Relaxed structures from a DFT study of P at the coincidence interface of Ir(111) with Ti-terminated TiN(111)

They can include metastable forms and reference structures, such as a clean host or a free molecule. Learned potentials proposed many of the starting structures, and made any amorphous part.

A slab (Ir96N39PTi52, net moment 7.2 μB), relaxed in r2SCAN with the first 42 atoms held:
188
Lattice="10.8748 0 0 -5.4374 9.4178 0 0 0 33.45" pbc="T T F"
N 9.21 0.513 12.511
N 1.273 1.18 12.511
N 4.221 1.892 12.548
N 7.12 2.71 12.548
N -0.82 3.412 12.482
N 2.065 4.091 12.491
N 4.962 4.812 12.548
N -2.931 5.579 12.491
N -0.003 6.277 12.458
N 2.887 7.002 12.482
N 5.82 7.72 12.511
N -2.076 8.417 12.482
N 0.857 9.162 12.491
Ti 2.953 0.66 13.664
Ti 5.983 1.402 13.664
Ti 8.821 2.228 13.664
Ti 0.802 2.857 13.676
Ti 3.657 3.531 13.664
Ti 6.663 4.481 13.664
Ti -1.256 5.127 13.667
Ti 1.619 5.767 13.667
Ti 4.529 6.525 13.664
Ti -3.367 7.29 13.676
Ti -0.372 7.937 13.667
Ti 2.556 8.684 13.676
Ti 5.435 9.417 13.651
Ir -0.034 1.551 15.805
Ir -1.351 3.859 15.848
Ir -0.003 6.277 15.814
Ir 2.764 6.319 15.848
Ir 4.106 8.614 15.805
Ir -4.081 8.667 15.805
Ir -1.423 8.653 15.848
Ir 8.103 1.493 15.865
Ir 2.675 1.649 15.865
Ir 1.406 3.979 15.853
Ir -2.698 6.206 15.853
Ir 5.525 6.271 15.865
Ir 1.283 8.647 15.853
Ir 5.364 1.596 15.988
Ir 6.804 3.847 15.988
Ir 4.135 3.97 15.988
P -0.835 3.371 4.738
Ti 2.92 0.728 6.508
Ti 5.857 1.451 6.513
Ti 8.8 2.195 6.474
Ti 0.804 2.904 6.474
Ti 3.761 3.626 6.512
Ti 6.675 4.348 6.51
Ti -1.25 5.037 6.474
Ti 1.68 5.804 6.503
Ti 4.598 6.519 6.502
Ti -3.355 7.239 6.506
Ti -0.424 7.963 6.507
Ti 2.512 8.692 6.505
Ti 5.437 9.406 6.499
N 4.599 0.241 7.616
N 7.512 0.951 7.613
N -0.419 1.687 7.605
N 2.532 2.408 7.614
N 5.437 3.138 7.621
N 8.357 3.864 7.609
N 0.419 4.588 7.605
N 3.343 5.311 7.617
N 6.266 6.033 7.617
N -1.687 6.78 7.608
N 1.251 7.484 7.612
N 4.18 8.211 7.612
N -3.77 8.934 7.611
Ti 9.193 0.486 8.819
Ti 1.261 1.21 8.82
Ti 4.188 1.931 8.829
Ti 7.108 2.651 8.831
Ti -0.843 3.381 8.814
Ti 2.09 4.092 8.82
Ti 5.014 4.824 8.831
Ti -2.931 5.562 8.82
Ti -0.012 6.279 8.813
Ti 2.923 6.998 8.821
Ti 5.85 7.727 8.819
Ti -2.094 8.455 8.82
Ti 0.838 9.172 8.818
N 10.871 0.002 10.061
N 2.929 0.718 10.068
N 5.859 1.451 10.077
N 8.783 2.179 10.066
N 0.841 2.892 10.059
N 3.763 3.615 10.076
N 6.687 4.346 10.073
N -1.259 5.071 10.054
N 1.667 5.791 10.052
N 4.589 6.518 10.068
N -3.356 7.239 10.06
N -0.423 7.966 10.056
N 2.506 8.7 10.061
Ti 4.613 0.233 11.317
Ti 7.543 0.978 11.313
Ti -0.409 1.695 11.292
Ti 2.509 2.392 11.313
Ti 8.361 3.879 11.314
Ti 0.423 4.585 11.305
Ti 3.329 5.301 11.318
Ti 6.251 6.043 11.311
Ti -1.681 6.753 11.31
Ti 1.249 7.49 11.308
Ti 4.168 8.218 11.296
Ti -3.77 8.92 11.295
Ti 5.435 3.139 11.35
Ir 1.344 0.803 18.115
Ir 9.502 0.763 18.116
Ir 0.006 3.152 18.119
Ir -1.343 5.479 18.135
Ir 1.357 5.517 18.135
Ir -2.714 7.833 18.119
Ir -0.025 7.837 18.136
Ir 2.699 7.848 18.119
Ir 5.457 7.848 18.115
Ir 4.033 0.782 18.156
Ir 6.756 0.759 18.152
Ir 5.434 3.138 18.193
Ir 8.176 3.102 18.156
Ir 2.713 3.184 18.151
Ir 4.094 5.53 18.156
Ir 6.833 5.472 18.151
Ir 8.152 0 20.343
Ir -1.349 2.341 20.345
Ir 1.36 2.354 20.343
Ir 0.008 4.705 20.345
Ir -1.369 7.055 20.344
Ir 1.354 7.072 20.345
Ir 4.08 7.079 20.345
Ir 6.795 7.06 20.343
Ir -2.737 9.412 20.345
Ir 5.435 9.416 20.334
Ir 6.797 2.344 20.364
Ir 4.067 2.356 20.364
Ir -2.708 4.693 20.354
Ir 2.723 4.726 20.354
Ir 5.442 4.714 20.364
Ir -0.021 9.413 20.354
Ir -0.001 1.566 22.577
Ir 2.713 1.565 22.578
Ir 5.435 1.566 22.578
Ir 8.158 1.566 22.578
Ir -1.359 3.921 22.571
Ir 1.357 3.922 22.57
Ir 4.074 3.924 22.578
Ir 6.797 3.923 22.578
Ir -2.721 6.278 22.571
Ir -0.002 6.277 22.564
Ir 2.717 6.28 22.571
Ir 5.435 6.282 22.578
Ir -4.083 8.632 22.577
Ir -1.365 8.63 22.571
Ir 1.358 8.632 22.57
Ir 4.077 8.634 22.577
Ir 1.357 0.782 24.786
Ir 4.075 0.782 24.783
Ir 6.795 0.782 24.783
Ir 9.515 0.783 24.787
Ir 0 3.138 24.783
Ir 2.716 3.139 24.782
Ir 5.436 3.138 24.784
Ir 8.157 3.137 24.783
Ir -1.359 5.491 24.78
Ir 1.357 5.494 24.779
Ir 4.076 5.495 24.783
Ir 6.796 5.492 24.783
Ir -2.721 7.845 24.782
Ir -0.004 7.846 24.779
Ir 2.715 7.848 24.783
Ir 5.435 7.848 24.787
Ir 8.154 0.001 26.956
Ir -1.359 2.353 26.956
Ir 1.361 2.352 26.956
Ir 4.077 2.352 26.954
Ir 6.795 2.353 26.954
Ir 0.001 4.707 26.952
Ir 2.718 4.708 26.953
Ir 5.436 4.707 26.954
Ir 8.156 4.706 26.953
Ir -1.361 7.06 26.952
Ir 1.358 7.063 26.952
Ir 4.076 7.063 26.956
Ir 6.794 7.06 26.956
Ir -2.72 9.415 26.956
Ir -0.003 9.416 26.953
Ir 5.436 9.416 26.958

A slab (Ir96N39PTi52, net moment 8.4 μB), relaxed in r2SCAN with the first 42 atoms held:
188
Lattice="10.8748 0 0 -5.4374 9.4178 0 0 0 33.45" pbc="T T F"
N 9.21 0.513 12.511
N 1.273 1.18 12.511
N 4.221 1.892 12.548
N 7.12 2.71 12.548
N -0.82 3.412 12.482
N 2.065 4.091 12.491
N 4.962 4.812 12.548
N -2.931 5.579 12.491
N -0.003 6.277 12.458
N 2.887 7.002 12.482
N 5.82 7.72 12.511
N -2.076 8.417 12.482
N 0.857 9.162 12.491
Ti 2.953 0.66 13.664
Ti 5.983 1.402 13.664
Ti 8.821 2.228 13.664
Ti 0.802 2.857 13.676
Ti 3.657 3.531 13.664
Ti 6.663 4.481 13.664
Ti -1.256 5.127 13.667
Ti 1.619 5.767 13.667
Ti 4.529 6.525 13.664
Ti -3.367 7.29 13.676
Ti -0.372 7.937 13.667
Ti 2.556 8.684 13.676
Ti 5.435 9.417 13.651
Ir -0.034 1.551 15.805
Ir -1.351 3.859 15.848
Ir -0.003 6.277 15.814
Ir 2.764 6.319 15.848
Ir 4.106 8.614 15.805
Ir -4.081 8.667 15.805
Ir -1.423 8.653 15.848
Ir 8.103 1.493 15.865
Ir 2.675 1.649 15.865
Ir 1.406 3.979 15.853
Ir -2.698 6.206 15.853
Ir 5.525 6.271 15.865
Ir 1.283 8.647 15.853
Ir 5.364 1.596 15.988
Ir 6.804 3.847 15.988
Ir 4.135 3.97 15.988
P 2.51 2.408 4.737
Ti 2.916 0.757 6.494
Ti 5.869 1.443 6.505
Ti 8.783 2.171 6.503
Ti 0.868 2.888 6.494
Ti 3.738 3.596 6.499
Ti 6.695 4.346 6.51
Ti -1.264 5.073 6.504
Ti 1.668 5.812 6.501
Ti 4.596 6.515 6.502
Ti -3.353 7.235 6.504
Ti -0.423 7.974 6.502
Ti 2.506 8.693 6.496
Ti 5.423 9.404 6.497
N 4.611 0.246 7.609
N 7.526 0.969 7.609
N -0.42 1.678 7.603
N 5.444 3.128 7.611
N 8.363 3.863 7.616
N 0.42 4.599 7.603
N 3.334 5.317 7.609
N 6.266 6.031 7.616
N -1.68 6.763 7.611
N 1.253 7.486 7.605
N 4.178 8.21 7.604
N -3.781 8.927 7.603
N 2.51 2.411 7.707
Ti 9.196 0.485 8.813
Ti 1.242 1.19 8.827
Ti 4.203 1.925 8.84
Ti 7.111 2.66 8.826
Ti -0.83 3.379 8.809
Ti 2.082 4.117 8.828
Ti 5.006 4.815 8.818
Ti -2.935 5.556 8.818
Ti -0.006 6.281 8.809
Ti 2.927 7.001 8.815
Ti 5.848 7.72 8.815
Ti -2.095 8.464 8.808
Ti 0.841 9.174 8.814
N 2.93 0.714 10.069
N 5.86 1.451 10.077
N 8.787 2.18 10.065
N 0.838 2.894 10.062
N 3.766 3.616 10.078
N 6.683 4.346 10.074
N -1.258 5.069 10.053
N 1.669 5.797 10.056
N 4.588 6.515 10.066
N -3.356 7.239 10.059
N -0.423 7.971 10.054
N 2.507 8.7 10.062
N 5.431 9.414 10.065
Ti 4.612 0.23 11.32
Ti 7.54 0.977 11.31
Ti -0.411 1.698 11.298
Ti 2.509 2.392 11.309
Ti 8.362 3.878 11.316
Ti 0.42 4.586 11.311
Ti 3.332 5.302 11.32
Ti 6.249 6.042 11.31
Ti -1.681 6.755 11.307
Ti 1.251 7.489 11.307
Ti 4.169 8.22 11.294
Ti -3.767 8.916 11.299
Ti 5.436 3.14 11.354
Ir 1.344 0.803 18.115
Ir 9.502 0.763 18.115
Ir 0.006 3.152 18.119
Ir -1.343 5.479 18.135
Ir 1.357 5.517 18.135
Ir -2.714 7.833 18.119
Ir -0.025 7.837 18.135
Ir 2.699 7.848 18.118
Ir 5.457 7.848 18.115
Ir 4.033 0.782 18.155
Ir 6.756 0.759 18.152
Ir 5.434 3.138 18.193
Ir 8.176 3.102 18.156
Ir 2.713 3.184 18.151
Ir 4.094 5.53 18.155
Ir 6.833 5.472 18.151
Ir 8.152 0 20.343
Ir -1.349 2.341 20.345
Ir 1.36 2.354 20.343
Ir 0.008 4.705 20.344
Ir -1.369 7.055 20.344
Ir 1.354 7.072 20.344
Ir 4.08 7.079 20.345
Ir 6.795 7.06 20.343
Ir -2.737 9.412 20.345
Ir 5.435 9.416 20.334
Ir 6.797 2.344 20.364
Ir 4.067 2.356 20.364
Ir -2.708 4.693 20.353
Ir 2.723 4.726 20.354
Ir 5.442 4.714 20.364
Ir -0.021 9.413 20.354
Ir -0.001 1.566 22.577
Ir 2.713 1.565 22.578
Ir 5.434 1.566 22.578
Ir 8.158 1.566 22.578
Ir -1.359 3.921 22.57
Ir 1.357 3.922 22.57
Ir 4.074 3.924 22.578
Ir 6.797 3.923 22.578
Ir -2.721 6.278 22.57
Ir -0.002 6.277 22.564
Ir 2.717 6.28 22.571
Ir 5.435 6.282 22.578
Ir -4.083 8.632 22.577
Ir -1.365 8.63 22.571
Ir 1.358 8.632 22.57
Ir 4.077 8.634 22.577
Ir 1.357 0.782 24.786
Ir 4.075 0.782 24.783
Ir 6.795 0.782 24.782
Ir 9.515 0.783 24.787
Ir 0 3.138 24.782
Ir 2.716 3.139 24.782
Ir 5.436 3.138 24.784
Ir 8.157 3.137 24.783
Ir -1.359 5.491 24.779
Ir 1.357 5.494 24.779
Ir 4.076 5.495 24.783
Ir 6.796 5.493 24.782
Ir -2.721 7.845 24.782
Ir -0.004 7.846 24.779
Ir 2.715 7.848 24.783
Ir 5.435 7.848 24.787
Ir 8.154 0.001 26.956
Ir -1.359 2.353 26.955
Ir 1.361 2.353 26.956
Ir 4.077 2.352 26.954
Ir 6.795 2.353 26.954
Ir 0.001 4.707 26.952
Ir 2.718 4.708 26.953
Ir 5.436 4.707 26.954
Ir 8.156 4.706 26.953
Ir -1.361 7.06 26.952
Ir 1.358 7.063 26.952
Ir 4.076 7.063 26.955
Ir 6.794 7.06 26.956
Ir -2.72 9.415 26.955
Ir -0.003 9.416 26.953
Ir 5.436 9.416 26.958

A slab (Ir96N39PTi52, net moment 8.3 μB), relaxed in r2SCAN with the first 42 atoms held:
188
Lattice="10.8748 0 0 -5.4374 9.4178 0 0 0 33.45" pbc="T T F"
N 9.21 0.513 12.511
N 1.273 1.18 12.511
N 4.221 1.892 12.548
N 7.12 2.71 12.548
N -0.82 3.412 12.482
N 2.065 4.091 12.491
N 4.962 4.812 12.548
N -2.931 5.579 12.491
N -0.003 6.277 12.458
N 2.887 7.002 12.482
N 5.82 7.72 12.511
N -2.076 8.417 12.482
N 0.857 9.162 12.491
Ti 2.953 0.66 13.664
Ti 5.983 1.402 13.664
Ti 8.821 2.228 13.664
Ti 0.802 2.857 13.676
Ti 3.657 3.531 13.664
Ti 6.663 4.481 13.664
Ti -1.256 5.127 13.667
Ti 1.619 5.767 13.667
Ti 4.529 6.525 13.664
Ti -3.367 7.29 13.676
Ti -0.372 7.937 13.667
Ti 2.556 8.684 13.676
Ti 5.435 9.417 13.651
Ir -0.034 1.551 15.805
Ir -1.351 3.859 15.848
Ir -0.003 6.277 15.814
Ir 2.764 6.319 15.848
Ir 4.106 8.614 15.805
Ir -4.081 8.667 15.805
Ir -1.423 8.653 15.848
Ir 8.103 1.493 15.865
Ir 2.675 1.649 15.865
Ir 1.406 3.979 15.853
Ir -2.698 6.206 15.853
Ir 5.525 6.271 15.865
Ir 1.283 8.647 15.853
Ir 5.364 1.596 15.988
Ir 6.804 3.847 15.988
Ir 4.135 3.97 15.988
Ti 2.924 0.724 6.504
Ti 5.852 1.449 6.509
Ti 8.778 2.172 6.504
Ti 0.834 2.896 6.502
Ti 3.762 3.62 6.509
Ti 6.687 4.344 6.509
Ti -1.259 5.067 6.503
Ti 1.672 5.795 6.503
Ti 4.598 6.518 6.504
Ti -3.351 7.243 6.502
Ti -0.424 7.969 6.503
Ti 2.506 8.693 6.503
Ti 5.434 9.417 6.5
N 4.599 0.241 7.615
N 7.526 0.969 7.615
N -0.419 1.69 7.61
N 2.51 2.411 7.615
N 5.434 3.138 7.619
N 8.36 3.863 7.615
N 0.416 4.585 7.611
N 3.343 5.31 7.615
N 6.267 6.034 7.615
N -1.678 6.76 7.61
N 1.252 7.486 7.61
N 4.178 8.21 7.61
N -3.768 8.931 7.61
Ti 9.199 0.485 8.817
Ti 1.255 1.204 8.818
Ti 4.185 1.93 8.829
Ti 7.106 2.66 8.829
Ti -0.842 3.381 8.82
Ti 2.087 4.098 8.818
Ti 5.013 4.824 8.829
Ti -2.935 5.556 8.818
Ti -0.003 6.277 8.812
Ti 2.925 6.998 8.82
Ti 5.85 7.725 8.817
Ti -2.091 8.452 8.82
Ti 0.839 9.177 8.818
N 2.929 0.716 10.066
N 5.856 1.452 10.076
N 8.784 2.179 10.066
N 0.84 2.892 10.06
N 3.763 3.615 10.076
N 6.683 4.346 10.076
N -1.259 5.07 10.055
N 1.67 5.793 10.055
N 4.59 6.518 10.066
N -3.356 7.239 10.06
N -0.421 7.968 10.055
N 2.506 8.7 10.06
N 5.434 9.416 10.064
Ti 4.613 0.233 11.319
Ti 7.543 0.978 11.312
Ti -0.409 1.695 11.297
Ti 2.509 2.392 11.312
Ti 8.36 3.878 11.319
Ti 0.423 4.585 11.309
Ti 3.33 5.301 11.318
Ti 6.251 6.044 11.312
Ti -1.68 6.753 11.309
Ti 1.249 7.492 11.309
Ti 4.168 8.217 11.297
Ti -3.768 8.919 11.297
Ti 5.434 3.138 11.352
Ir 1.344 0.804 18.114
Ir 9.503 0.764 18.115
Ir 0.006 3.153 18.117
Ir -1.342 5.48 18.134
Ir 1.357 5.518 18.134
Ir -2.714 7.833 18.118
Ir -0.025 7.839 18.136
Ir 2.699 7.849 18.118
Ir 5.458 7.849 18.113
Ir 4.033 0.783 18.158
Ir 6.757 0.76 18.155
Ir 5.435 3.139 18.196
Ir 8.175 3.103 18.156
Ir 2.714 3.184 18.151
Ir 4.094 5.53 18.155
Ir 6.834 5.473 18.15
Ir 8.155 -0.001 20.34
Ir -1.347 2.342 20.343
Ir 1.358 2.356 20.342
Ir 0.008 4.706 20.343
Ir -1.369 7.055 20.343
Ir 1.356 7.072 20.343
Ir 4.082 7.08 20.345
Ir 6.794 7.062 20.342
Ir -2.739 9.411 20.342
Ir 5.436 9.416 20.333
Ir 6.8 2.347 20.369
Ir 4.065 2.359 20.369
Ir -2.707 4.696 20.353
Ir 2.723 4.728 20.353
Ir 5.442 4.719 20.362
Ir -0.02 9.412 20.358
Ir -0.001 1.566 22.576
Ir 2.715 1.569 22.573
Ir 5.435 1.567 22.588
Ir 8.156 1.569 22.574
Ir -1.361 3.921 22.57
Ir 1.359 3.922 22.57
Ir 4.074 3.923 22.574
Ir 6.797 3.921 22.573
Ir -2.722 6.28 22.57
Ir -0.002 6.281 22.564
Ir 2.717 6.282 22.571
Ir 5.435 6.279 22.578
Ir -4.08 8.635 22.577
Ir -1.362 8.633 22.567
Ir 1.355 8.635 22.566
Ir 4.073 8.638 22.577
Ir 1.353 0.772 24.788
Ir 4.068 0.78 24.779
Ir 6.801 0.78 24.779
Ir 9.52 0.772 24.789
Ir 0 3.135 24.774
Ir 2.714 3.141 24.783
Ir 5.435 3.148 24.779
Ir 8.159 3.139 24.784
Ir -1.362 5.495 24.771
Ir 1.361 5.498 24.771
Ir 4.085 5.506 24.785
Ir 6.788 5.504 24.784
Ir -2.734 7.849 24.784
Ir -0.003 7.845 24.78
Ir 5.436 7.85 24.778
Ir 2.728 7.852 24.784
Ir 2.748 0.015 26.948
Ir 5.436 0.002 26.948
Ir 8.123 0.022 26.948
Ir 4.077 2.354 26.949
Ir 6.794 2.356 26.949
Ir -2.711 4.704 26.95
Ir 0.002 4.709 26.945
Ir 5.437 4.674 26.947
Ir -1.353 7.058 26.948
Ir 1.352 7.064 26.949
Ir -0.002 0.063 27.044
Ir -1.36 2.363 26.953
Ir 1.362 2.363 26.953
Ir 2.713 4.705 26.95
Ir -4.025 7.031 27.042
Ir 4.023 7.035 27.041
P 5.436 7.847 28.651

A slab (Ir95N39PTi52, net moment 8.4 μB), relaxed in r2SCAN with the first 42 atoms held:
187
Lattice="10.8748 0 0 -5.4374 9.4178 0 0 0 33.45" pbc="T T F"
N 9.21 0.513 12.511
N 1.273 1.18 12.511
N 4.221 1.892 12.548
N 7.12 2.71 12.548
N -0.82 3.412 12.482
N 2.065 4.091 12.491
N 4.962 4.812 12.548
N -2.931 5.579 12.491
N -0.003 6.277 12.458
N 2.887 7.002 12.482
N 5.82 7.72 12.511
N -2.076 8.417 12.482
N 0.857 9.162 12.491
Ti 2.953 0.66 13.664
Ti 5.983 1.402 13.664
Ti 8.821 2.228 13.664
Ti 0.802 2.857 13.676
Ti 3.657 3.531 13.664
Ti 6.663 4.481 13.664
Ti -1.256 5.127 13.667
Ti 1.619 5.767 13.667
Ti 4.529 6.525 13.664
Ti -3.367 7.29 13.676
Ti -0.372 7.937 13.667
Ti 2.556 8.684 13.676
Ti 5.435 9.417 13.651
Ir -0.034 1.551 15.805
Ir -1.351 3.859 15.848
Ir -0.003 6.277 15.814
Ir 2.764 6.319 15.848
Ir 4.106 8.614 15.805
Ir -4.081 8.667 15.805
Ir -1.423 8.653 15.848
Ir 8.103 1.493 15.865
Ir 2.675 1.649 15.865
Ir 1.406 3.979 15.853
Ir -2.698 6.206 15.853
Ir 5.525 6.271 15.865
Ir 1.283 8.647 15.853
Ir 5.364 1.596 15.988
Ir 6.804 3.847 15.988
Ir 4.135 3.97 15.988
P 0.41 4.586 4.735
Ti 2.925 0.728 6.502
Ti 5.852 1.448 6.502
Ti 8.768 2.159 6.5
Ti 0.825 2.931 6.492
Ti 3.779 3.616 6.506
Ti 6.69 4.343 6.508
Ti -1.224 5.059 6.494
Ti 1.646 5.769 6.494
Ti 4.606 6.519 6.504
Ti -3.356 7.249 6.503
Ti -0.428 7.985 6.5
Ti 2.503 8.691 6.5
Ti 5.431 9.408 6.501
N 4.599 0.24 7.609
N 7.526 0.969 7.609
N -0.432 1.686 7.602
N 2.521 2.416 7.608
N 5.434 3.138 7.614
N 8.359 3.85 7.608
N 3.353 5.3 7.607
N 6.27 6.035 7.615
N -1.675 6.774 7.603
N 1.242 7.493 7.604
N 4.177 8.207 7.61
N -3.77 8.934 7.61
N 0.417 4.585 7.703
Ti 9.197 0.48 8.814
Ti 1.25 1.215 8.805
Ti 4.186 1.927 8.825
Ti 7.103 2.659 8.825
Ti -0.855 3.368 8.83
Ti 2.105 4.094 8.829
Ti 5.019 4.825 8.826
Ti -2.923 5.554 8.807
Ti -0.008 6.295 8.822
Ti 2.918 6.989 8.808
Ti 5.85 7.725 8.817
Ti -2.095 8.457 8.817
Ti 0.84 9.18 8.813
N 2.927 0.719 10.066
N 5.856 1.452 10.078
N 8.781 2.177 10.068
N 0.841 2.889 10.062
N 3.767 3.614 10.078
N 6.686 4.346 10.075
N -1.261 5.071 10.057
N 1.672 5.794 10.057
N 4.589 6.517 10.065
N -3.355 7.238 10.058
N -0.422 7.972 10.056
N 2.506 8.697 10.059
N 5.435 9.417 10.062
Ti 4.615 0.231 11.316
Ti 7.544 0.98 11.31
Ti -0.408 1.692 11.298
Ti 2.508 2.389 11.313
Ti 5.431 3.137 11.35
Ti 8.358 3.881 11.32
Ti 0.423 4.586 11.307
Ti 3.331 5.303 11.321
Ti 6.253 6.043 11.309
Ti -1.683 6.754 11.311
Ti 1.252 7.492 11.311
Ti 4.167 8.215 11.294
Ti -3.769 8.921 11.294
Ir 1.344 0.803 18.113
Ir 6.756 0.759 18.149
Ir 9.502 0.763 18.112
Ir 0.006 3.151 18.12
Ir -1.343 5.48 18.136
Ir 1.357 5.516 18.149
Ir 6.834 5.472 18.149
Ir -2.714 7.832 18.117
Ir -0.026 7.837 18.137
Ir 2.699 7.847 18.119
Ir 5.457 7.848 18.114
Ir 4.032 0.783 18.153
Ir 5.435 3.137 18.191
Ir 8.175 3.102 18.154
Ir 2.712 3.182 18.152
Ir 4.094 5.53 18.157
Ir 8.15 0.002 20.34
Ir -1.352 2.34 20.342
Ir 1.359 2.353 20.341
Ir 8.164 4.69 20.35
Ir -1.37 7.054 20.342
Ir 4.08 7.078 20.343
Ir 6.794 7.059 20.34
Ir -2.738 9.412 20.343
Ir 5.435 9.416 20.331
Ir 6.796 2.344 20.367
Ir 4.069 2.355 20.361
Ir 0.003 4.701 20.355
Ir 2.727 4.722 20.364
Ir 5.444 4.711 20.361
Ir 1.354 7.077 20.355
Ir -0.021 9.415 20.351
Ir -0.006 1.565 22.574
Ir 2.716 1.565 22.575
Ir 5.439 1.568 22.581
Ir 8.152 1.569 22.58
Ir -1.358 3.921 22.564
Ir 1.356 3.915 22.576
Ir 4.073 3.925 22.572
Ir 6.797 3.916 22.579
Ir -2.723 6.273 22.567
Ir -0.008 6.28 22.57
Ir 2.722 6.283 22.578
Ir 5.437 6.277 22.575
Ir -4.084 8.632 22.574
Ir -1.363 8.634 22.567
Ir 1.357 8.63 22.565
Ir 4.075 8.636 22.573
Ir 1.356 0.78 24.777
Ir 4.097 0.794 24.788
Ir 6.794 0.816 24.833
Ir 9.492 0.795 24.791
Ir -0.007 3.141 24.768
Ir 2.721 3.142 24.768
Ir 5.463 3.121 24.834
Ir 8.127 3.12 24.831
Ir -1.36 5.483 24.765
Ir 1.356 5.493 24.77
Ir 4.074 5.487 24.768
Ir 6.796 5.465 24.787
Ir -2.723 7.844 24.772
Ir 0.001 7.848 24.765
Ir 5.435 7.849 24.778
Ir 2.706 7.852 24.767
Ir 4.026 2.35 26.928
Ir -1.311 2.351 26.928
Ir -2.698 4.748 26.927
Ir -0.01 4.702 26.942
Ir 2.725 4.703 26.942
Ir 5.411 4.753 26.927
Ir -1.363 7.059 26.947
Ir 1.357 7.072 26.942
Ir 4.074 7.063 26.949
Ir -0.029 9.374 26.926
Ir 2.742 9.374 26.929
Ir 2.722 0 26.952
Ir 10.87 0 26.954
Ir 1.359 2.351 26.951
Ir 6.793 7.054 26.951
